Relaxed structures from a DFT study of interstitial B at the perfect 60° dislocation in Si (Fd-3m)

They can include metastable forms and reference structures, such as a clean host or a free molecule. Learned potentials proposed many of the starting structures, and made any amorphous part.

The defect in the dipole's cell (BSi576), relaxed in r2SCAN:
577
Lattice="18.2425 -18.9558 -1.0481 21.6862 18.9558 0.6063 0 0 15.3992" pbc="T T T"
Si 23.896 -0.402 -0.154
Si 17.631 -2.762 -0.057
Si 26.046 0.461 -0.067
Si 19.816 -16.203 0.007
Si 22.102 -15.404 0.021
Si 15.479 -3.6 0.007
Si 22.119 -3.555 -0.023
Si 24.333 -2.744 0
Si 15.46 -15.433 0.055
Si 15.628 -13.083 0.129
Si 22.271 -13.036 0.072
Si 17.836 -12.252 0.085
Si 24.544 -12.273 0.115
Si 17.89 -9.891 0.106
Si 24.593 -9.879 0.114
Si 20.102 -9.085 0.084
Si 13.497 -6.84 0.143
Si 20.055 -6.72 0.055
Si 26.848 -6.659 0.138
Si 15.64 -5.954 0.086
Si 22.268 -5.922 0.057
Si 11.299 -3.179 0.142
Si 13.532 -9.16 0.17
Si 26.846 -9.079 0.177
Si 29.093 -5.77 0.224
Si 29.09 -3.295 0.164
Si 11.333 -9.902 0.336
Si 10.894 -0.93 0.331
Si 31.503 -2.632 0.352
Si 9.128 -6.147 0.476
Si 38.788 -0.425 0.514
Si 32.146 -0.312 0.506
Si 34.444 0.413 0.513
Si 6.913 -6.792 0.598
Si 9.145 -3.861 0.587
Si 34.92 2.738 0.716
Si 4.991 -2.748 0.753
Si 30.76 3.808 0.901
Si 33.008 6.745 0.872
Si 5.433 -0.412 0.967
Si 7.708 0.309 1.038
Si 1.138 0.41 0.972
Si 30.791 6.095 0.997
Si 8.399 2.619 1.135
Si 28.598 9.858 1.129
Si 28.715 2.818 1.29
Si 10.842 3.289 1.346
Si 10.841 5.743 1.302
Si 26.471 6.753 1.281
Si 13.085 9.059 1.325
Si 26.413 9.085 1.277
Si 24.303 13.062 1.343
Si 17.678 5.912 1.437
Si 24.307 5.921 1.387
Si 13.094 6.634 1.366
Si 19.89 6.708 1.432
Si 19.836 9.072 1.401
Si 15.34 9.863 1.38
Si 22.048 9.876 1.372
Si 22.095 12.237 1.393
Si 15.384 12.259 1.379
Si 17.658 13.022 1.414
Si 24.458 15.415 1.416
B 29.091 0.856 1.457
Si 15.626 2.725 1.501
Si 22.323 2.739 1.543
Si 17.836 3.546 1.521
Si 24.477 3.57 1.477
Si 17.823 15.391 1.464
Si 20.11 16.188 1.474
Si 13.979 -0.457 1.678
Si 20.556 -0.413 1.734
Si 16.119 0.387 1.67
Si 22.74 0.398 1.741
Si 18.745 -15.402 1.939
Si 18.761 -3.567 1.885
Si 14.378 -2.808 1.926
Si 20.948 -2.762 1.877
Si 27.398 -0.156 1.869
Si 16.504 -16.239 1.959
Si 18.926 -13.04 1.999
Si 21.166 -12.236 1.996
Si 21.224 -9.866 2.008
Si 16.792 -9.101 2.035
Si 23.463 -9.072 2.028
Si 16.739 -6.746 2.012
Si 23.435 -6.687 1.994
Si 18.924 -5.929 1.97
Si 25.672 -5.863 2.033
Si 12.365 -3.909 2.046
Si 25.579 -3.468 1.957
Si 27.814 -2.538 2.029
Si 14.565 -12.27 2.062
Si 14.607 -9.932 2.092
Si 27.975 -9.923 2.12
Si 12.435 -6.192 2.119
Si 30.227 -6.637 2.155
Si 10.234 -9.171 2.297
Si 32.51 -5.879 2.251
Si 32.624 -3.487 2.285
Si 34.972 -2.759 2.347
Si 30.977 0.7 2.298
Si 10.23 -6.87 2.362
Si 35.464 -0.424 2.431
Si 37.744 0.38 2.447
Si 5.866 -5.968 2.544
Si 8.126 -2.953 2.545
Si 5.94 -3.641 2.646
Si 33.93 3.597 2.666
Si 10.847 -0.898 2.776
Si 31.731 2.896 2.762
Si 34.044 5.928 2.77
Si 2.185 -0.398 2.896
Si 4.474 0.405 2.935
Si 8.568 -0.671 2.958
Si 4.95 2.742 2.994
Si 29.711 6.817 2.964
Si 29.695 9.12 3.027
Si 7.297 3.465 3.062
Si 7.419 5.856 3.097
Si 27.564 5.979 3.194
Si 9.708 6.598 3.204
Si 11.966 9.894 3.238
Si 25.321 9.906 3.196
Si 25.351 12.24 3.244
Si 12.151 2.624 3.326
Si 27.687 3.641 3.253
Si 14.286 5.876 3.312
Si 16.52 6.692 3.349
Si 23.199 6.722 3.309
Si 16.479 9.073 3.313
Si 23.14 9.076 3.286
Si 18.718 9.86 3.325
Si 18.769 12.23 3.335
Si 21.01 13.03 3.326
Si 25.569 2.79 3.431
Si 14.399 3.494 3.389
Si 21.186 3.553 3.446
Si 21.013 5.913 3.36
Si 21.186 15.391 3.387
Si 23.43 16.22 3.366
Si 12.692 0.305 3.505
Si 19 2.747 3.466
Si 17.232 -0.422 3.636
Si 19.399 0.4 3.63
Si 23.943 -0.393 3.694
Si 26.107 0.485 3.726
Si 22.119 -3.552 3.823
Si 17.64 -2.766 3.799
Si 24.336 -2.739 3.847
Si 19.813 -16.2 3.855
Si 15.456 -15.436 3.895
Si 22.097 -15.396 3.868
Si 22.27 -13.029 3.92
Si 17.836 -12.254 3.932
Si 20.102 -9.085 3.931
Si 20.054 -6.719 3.9
Si 15.643 -5.957 3.941
Si 22.269 -5.92 3.903
Si 15.491 -3.601 3.852
Si 11.222 -2.999 3.854
Si 15.626 -13.081 3.967
Si 24.544 -12.265 3.961
Si 17.889 -9.892 3.953
Si 24.595 -9.872 3.961
Si 13.542 -9.184 4.049
Si 26.851 -9.072 4.024
Si 13.513 -6.873 4.047
Si 26.845 -6.646 3.981
Si 29.096 -5.76 4.048
Si 29.085 -3.309 3.994
Si 11.337 -9.909 4.192
Si 31.503 -2.631 4.201
Si 32.023 -0.284 4.196
Si 9.137 -6.1 4.313
Si 34.374 0.407 4.326
Si 6.923 -6.761 4.439
Si 9.137 -3.801 4.411
Si 38.788 -0.429 4.36
Si 5.015 -2.749 4.617
Si 34.916 2.727 4.554
Si 33.01 6.739 4.729
Si 1.121 0.414 4.813
Si 30.794 3.779 4.753
Si 5.533 -0.423 4.856
Si 30.797 6.075 4.854
Si 7.878 0.289 4.975
Si 8.432 2.625 4.995
Si 28.601 9.886 4.972
Si 26.44 6.825 5.083
Si 26.401 9.142 5.101
Si 10.858 3.297 5.205
Si 10.848 5.747 5.157
Si 24.298 5.943 5.235
Si 13.1 6.633 5.221
Si 13.09 9.055 5.18
Si 19.836 9.073 5.249
Si 15.343 9.862 5.231
Si 22.048 9.88 5.216
Si 22.096 12.24 5.241
Si 15.388 12.257 5.23
Si 24.309 13.059 5.191
Si 15.615 2.725 5.348
Si 28.706 2.956 5.265
Si 24.455 3.592 5.33
Si 17.674 5.909 5.287
Si 19.888 6.706 5.28
Si 17.662 13.019 5.264
Si 17.827 15.386 5.312
Si 24.474 15.415 5.273
Si 20.11 16.184 5.321
Si 22.309 2.751 5.387
Si 17.831 3.541 5.369
Si 13.848 -0.501 5.5
Si 16.017 0.377 5.503
Si 20.563 -0.411 5.569
Si 22.731 0.409 5.561
Si 18.767 -3.568 5.738
Si 20.952 -2.759 5.727
Si 27.238 -0.32 5.724
Si 16.501 -16.236 5.805
Si 18.744 -15.405 5.79
Si 18.922 -13.044 5.849
Si 21.163 -12.241 5.848
Si 23.42 -6.703 5.844
Si 18.935 -5.928 5.821
Si 12.293 -3.737 5.809
Si 25.547 -3.505 5.81
Si 14.381 -2.81 5.763
Si 14.591 -12.276 5.917
Si 21.218 -9.872 5.858
Si 16.802 -9.095 5.885
Si 23.457 -9.084 5.878
Si 16.75 -6.74 5.862
Si 12.389 -6.062 5.935
Si 25.655 -5.889 5.887
Si 27.794 -2.637 5.879
Si 14.63 -9.95 5.951
Si 27.975 -9.914 5.969
Si 30.227 -6.609 6.002
Si 10.24 -9.145 6.138
Si 32.516 -5.867 6.099
Si 32.634 -3.476 6.131
Si 10.223 -6.843 6.201
Si 34.979 -2.756 6.192
Si 35.446 -0.418 6.245
Si 31.366 0.646 6.235
Si 37.737 0.382 6.283
Si 5.883 -5.957 6.399
Si 8.189 -2.949 6.419
Si 29.089 0.887 6.413
Si 5.984 -3.627 6.51
Si 33.991 3.621 6.522
Si 31.805 2.932 6.621
Si 34.071 5.946 6.623
Si 2.162 -0.399 6.725
Si 4.432 0.415 6.744
Si 4.947 2.747 6.835
Si 29.707 6.848 6.801
Si 8.77 -0.725 6.916
Si 7.296 3.48 6.901
Si 7.418 5.867 6.941
Si 29.701 9.147 6.867
Si 27.501 6.168 7.025
Si 27.575 3.885 7.068
Si 9.708 6.607 7.052
Si 23.139 9.093 7.135
Si 11.964 9.909 7.082
Si 25.324 9.916 7.051
Si 25.362 12.25 7.097
Si 12.156 2.594 7.186
Si 14.398 3.483 7.245
Si 14.286 5.867 7.167
Si 21.014 5.917 7.21
Si 16.52 6.689 7.201
Si 23.194 6.743 7.155
Si 16.48 9.07 7.165
Si 18.719 9.858 7.176
Si 18.768 12.228 7.187
Si 21.009 13.026 7.177
Si 21.179 15.387 7.236
Si 23.419 16.216 7.21
Si 18.997 2.749 7.315
Si 25.56 2.794 7.259
Si 21.182 3.556 7.298
Si 12.759 0.281 7.43
Si 17.226 -0.417 7.452
Si 23.831 -0.398 7.538
Si 19.403 0.402 7.462
Si 17.632 -2.759 7.642
Si 25.97 0.447 7.561
Si 19.817 -16.204 7.706
Si 22.103 -15.403 7.721
Si 15.481 -3.595 7.707
Si 22.113 -3.555 7.676
Si 24.323 -2.735 7.7
Si 15.476 -15.435 7.757
Si 15.635 -13.083 7.828
Si 22.272 -13.034 7.771
Si 17.841 -12.251 7.785
Si 24.546 -12.27 7.815
Si 17.891 -9.89 7.805
Si 24.595 -9.874 7.814
Si 20.103 -9.084 7.783
Si 13.502 -6.83 7.842
Si 20.053 -6.72 7.754
Si 26.845 -6.644 7.835
Si 15.645 -5.948 7.785
Si 22.265 -5.922 7.756
Si 11.301 -3.174 7.841
Si 13.542 -9.148 7.869
Si 26.851 -9.071 7.876
Si 29.097 -5.751 7.906
Si 29.092 -3.293 7.866
Si 11.343 -9.879 8.035
Si 10.895 -0.926 8.031
Si 31.536 -2.629 8.06
Si 9.13 -6.139 8.175
Si 38.786 -0.425 8.21
Si 32.221 -0.32 8.164
Si 34.496 0.393 8.218
Si 6.914 -6.779 8.296
Si 9.146 -3.854 8.286
Si 34.945 2.728 8.415
Si 4.99 -2.749 8.453
Si 30.801 3.846 8.577
Si 33.026 6.772 8.568
Si 5.43 -0.412 8.666
Si 7.707 0.309 8.737
Si 1.138 0.408 8.669
Si 30.811 6.13 8.688
Si 8.398 2.619 8.834
Si 28.596 9.873 8.826
Si 29.048 0.928 8.857
Si 28.637 3.18 8.975
Si 10.843 3.29 9.045
Si 10.842 5.744 9.001
Si 26.419 6.856 8.979
Si 13.087 9.062 9.025
Si 26.389 9.162 8.977
Si 24.307 13.055 9.044
Si 17.68 5.914 9.138
Si 24.286 5.955 9.079
Si 13.096 6.635 9.067
Si 19.893 6.71 9.132
Si 19.838 9.074 9.101
Si 15.343 9.866 9.081
Si 22.05 9.88 9.072
Si 22.095 12.239 9.093
Si 15.386 12.263 9.082
Si 17.662 13.022 9.115
Si 24.459 15.41 9.117
Si 15.628 2.725 9.203
Si 22.307 2.751 9.24
Si 17.837 3.547 9.222
Si 24.448 3.608 9.159
Si 17.827 15.392 9.165
Si 20.113 16.187 9.174
Si 13.983 -0.454 9.379
Si 20.542 -0.408 9.437
Si 16.125 0.389 9.372
Si 22.719 0.41 9.448
Si 27.197 -0.265 9.526
Si 18.75 -15.402 9.642
Si 18.761 -3.564 9.584
Si 14.382 -2.804 9.627
Si 20.947 -2.756 9.578
Si 16.512 -16.239 9.666
Si 18.927 -13.04 9.7
Si 21.166 -12.237 9.697
Si 21.221 -9.868 9.708
Si 16.797 -9.096 9.734
Si 23.46 -9.077 9.728
Si 16.742 -6.742 9.712
Si 23.426 -6.694 9.694
Si 18.927 -5.925 9.67
Si 25.66 -5.875 9.738
Si 12.367 -3.903 9.746
Si 25.553 -3.486 9.66
Si 27.791 -2.586 9.734
Si 14.577 -12.261 9.76
Si 14.613 -9.924 9.791
Si 27.974 -9.921 9.82
Si 12.44 -6.184 9.819
Si 30.225 -6.615 9.857
Si 10.241 -9.155 9.996
Si 32.514 -5.871 9.958
Si 32.63 -3.479 9.999
Si 31.153 0.707 10
Si 10.234 -6.857 10.062
Si 34.98 -2.758 10.051
Si 35.491 -0.428 10.143
Si 5.866 -5.966 10.247
Si 8.127 -2.952 10.247
Si 37.76 0.379 10.155
Si 5.94 -3.639 10.348
Si 31.76 2.938 10.445
Si 33.961 3.613 10.354
Si 10.847 -0.896 10.477
Si 34.058 5.943 10.463
Si 2.182 -0.401 10.597
Si 4.471 0.404 10.635
Si 8.568 -0.669 10.658
Si 4.949 2.741 10.694
Si 29.717 6.845 10.655
Si 29.701 9.143 10.723
Si 7.297 3.465 10.761
Si 7.419 5.856 10.796
Si 27.606 3.835 10.942
Si 27.526 6.129 10.884
Si 9.709 6.599 10.903
Si 11.963 9.905 10.932
Si 25.318 9.916 10.927
Si 12.152 2.624 11.026
Si 14.287 5.876 11.012
Si 16.522 6.692 11.05
Si 23.195 6.731 11.016
Si 16.481 9.073 11.015
Si 23.137 9.084 10.992
Si 18.721 9.86 11.027
Si 18.77 12.23 11.038
Si 25.349 12.246 10.96
Si 21.012 13.029 11.03
Si 25.548 2.836 11.094
Si 14.4 3.493 11.09
Si 21.011 5.916 11.065
Si 21.186 15.39 11.09
Si 23.431 16.215 11.069
Si 12.693 0.306 11.206
Si 19 2.748 11.17
Si 21.185 3.557 11.153
Si 17.235 -0.42 11.341
Si 19.402 0.402 11.341
Si 23.931 -0.369 11.4
Si 26.08 0.551 11.437
Si 22.122 -3.542 11.523
Si 17.642 -2.765 11.501
Si 19.815 -16.2 11.558
Si 15.461 -15.428 11.598
Si 22.098 -15.396 11.57
Si 22.269 -13.03 11.621
Si 17.839 -12.25 11.633
Si 20.104 -9.081 11.631
Si 20.058 -6.714 11.6
Si 15.645 -5.955 11.641
Si 22.272 -5.914 11.605
Si 15.493 -3.599 11.553
Si 11.222 -2.998 11.555
Si 24.337 -2.721 11.554
Si 15.629 -13.075 11.669
Si 24.543 -12.267 11.662
Si 17.891 -9.888 11.653
Si 24.593 -9.874 11.662
Si 13.545 -9.181 11.748
Si 26.849 -9.075 11.724
Si 13.515 -6.871 11.747
Si 26.841 -6.651 11.685
Si 29.073 -3.308 11.707
Si 29.089 -5.758 11.757
Si 11.339 -9.904 11.888
Si 31.484 -2.634 11.91
Si 32.055 -0.295 11.945
Si 9.138 -6.099 12.015
Si 34.406 0.419 12.039
Si 6.923 -6.761 12.142
Si 9.138 -3.801 12.112
Si 38.791 -0.43 12.072
Si 5.015 -2.749 12.32
Si 34.923 2.737 12.253
Si 30.792 3.803 12.426
Si 33.017 6.746 12.42
Si 1.123 0.414 12.518
Si 30.801 6.095 12.543
Si 5.532 -0.424 12.557
Si 29.182 0.704 12.564
Si 7.877 0.289 12.675
Si 8.432 2.625 12.695
Si 28.602 9.886 12.677
Si 28.681 2.981 12.792
Si 26.448 6.817 12.843
Si 26.406 9.137 12.835
Si 10.858 3.297 12.904
Si 10.848 5.748 12.856
Si 24.3 5.944 12.939
Si 13.099 6.636 12.917
Si 13.087 9.061 12.876
Si 15.342 9.863 12.932
Si 22.049 9.877 12.925
Si 22.097 12.238 12.946
Si 15.386 12.257 12.935
Si 24.31 13.058 12.906
Si 15.615 2.724 13.049
Si 24.461 3.595 13.03
Si 17.675 5.908 12.989
Si 19.889 6.706 12.986
Si 19.836 9.072 12.953
Si 17.661 13.018 12.967
Si 17.826 15.386 13.019
Si 24.473 15.414 12.98
Si 20.11 16.184 13.024
Si 22.315 2.752 13.092
Si 17.832 3.54 13.073
Si 13.847 -0.503 13.2
Si 16.016 0.376 13.205
Si 20.577 -0.408 13.28
Si 22.748 0.414 13.286
Si 18.77 -3.567 13.439
Si 20.956 -2.758 13.43
Si 16.497 -16.235 13.509
Si 18.741 -15.405 13.492
Si 21.162 -12.242 13.548
Si 23.421 -6.706 13.545
Si 18.936 -5.927 13.522
Si 12.291 -3.742 13.51
Si 25.55 -3.516 13.508
Si 14.379 -2.813 13.464
Si 27.301 -0.344 13.487
Si 18.921 -13.044 13.551
Si 14.584 -12.279 13.616
Si 21.217 -9.873 13.559
Si 16.8 -9.097 13.586
Si 23.455 -9.086 13.579
Si 16.75 -6.741 13.563
Si 12.386 -6.068 13.636
Si 25.655 -5.897 13.592
Si 27.801 -2.659 13.604
Si 14.627 -9.952 13.651
Si 27.975 -9.917 13.67
Si 30.219 -6.615 13.712
Si 10.236 -9.158 13.838
Si 32.507 -5.867 13.799
Si 32.626 -3.474 13.835
Si 10.22 -6.854 13.902
Si 34.972 -2.751 13.895
Si 31.272 0.704 13.942
Si 35.443 -0.414 13.964
Si 37.734 0.383 13.995
Si 5.883 -5.96 14.102
Si 8.188 -2.951 14.12
Si 5.984 -3.63 14.211
Si 33.969 3.615 14.211
Si 31.761 2.967 14.329
Si 34.061 5.941 14.32
Si 2.164 -0.396 14.428
Si 4.434 0.416 14.445
Si 4.948 2.747 14.536
Si 29.71 6.828 14.502
Si 8.769 -0.726 14.616
Si 7.297 3.48 14.601
Si 7.418 5.866 14.642
Si 29.696 9.13 14.569
Si 27.554 6.009 14.728
Si 27.669 3.685 14.793
Si 9.708 6.606 14.752
Si 23.144 9.082 14.843
Si 11.963 9.909 14.781
Si 25.332 9.901 14.778
Si 25.365 12.24 14.811
Si 12.154 2.593 14.885
Si 14.396 3.483 14.943
Si 14.283 5.869 14.864
Si 21.017 5.913 14.915
Si 16.518 6.687 14.9
Si 23.203 6.728 14.869
Si 16.478 9.068 14.864
Si 18.716 9.857 14.877
Si 18.767 12.226 14.888
Si 21.007 13.026 14.879
Si 21.179 15.387 14.938
Si 23.417 16.221 14.912
Si 29.256 -0.05 15.045
Si 19.003 2.746 15.018
Si 25.571 2.773 14.952
Si 21.19 3.552 15.005
Si 12.756 0.279 15.129
Si 17.226 -0.419 15.153
Si 19.405 0.398 15.166
